Relaxed structures from a DFT study of gaseous GaMe(NH2); name: amido(methyl)gallium

They can include metastable forms and fragments. An ion may have rearranged or come apart. Learned potentials proposed many of the starting structures.

The neutral form of GaMe(NH2) (1 C, 1 Ga, 5 H and 1 N atoms, doublet), relaxed in ωB97X-D3(BJ):
8
pbc="F F F"
Ga -0.377 -0.972 -0.188
C 0.095 0.617 -1.295
H 0.445 1.423 -0.644
H 0.881 0.36 -2.007
H -0.776 0.96 -1.857
N -0.139 -0.829 1.625
H 0.212 0.001 2.078
H -0.34 -1.559 2.287

The cation of GaMe(NH2) (1 C, 1 Ga, 5 H and 1 N atoms, charge +1, singlet), relaxed in ωB97X-D3(BJ):
8
pbc="F F F"
Ga 0.107 -0.267 -0.01
C -0.607 1.492 0.067
H -1.641 1.474 -0.281
H -0.011 2.138 -0.581
H -0.56 1.855 1.095
N 0.764 -1.886 -0.081
H 1.612 -2.123 -0.576
H 0.336 -2.683 0.367

The anion of GaMe(NH2) (1 C, 1 Ga, 5 H and 1 N atoms, charge -1, singlet), relaxed in ωB97X-D3(BJ):
8
pbc="F F F"
Ga 0.201 1.039 0.949
C -0.548 0.679 -0.974
H -1.313 -0.111 -0.938
H 0.268 0.322 -1.622
H -0.991 1.566 -1.443
N 0.692 -0.801 1.276
H 0.561 -1.566 0.626
H 1.128 -1.127 2.126
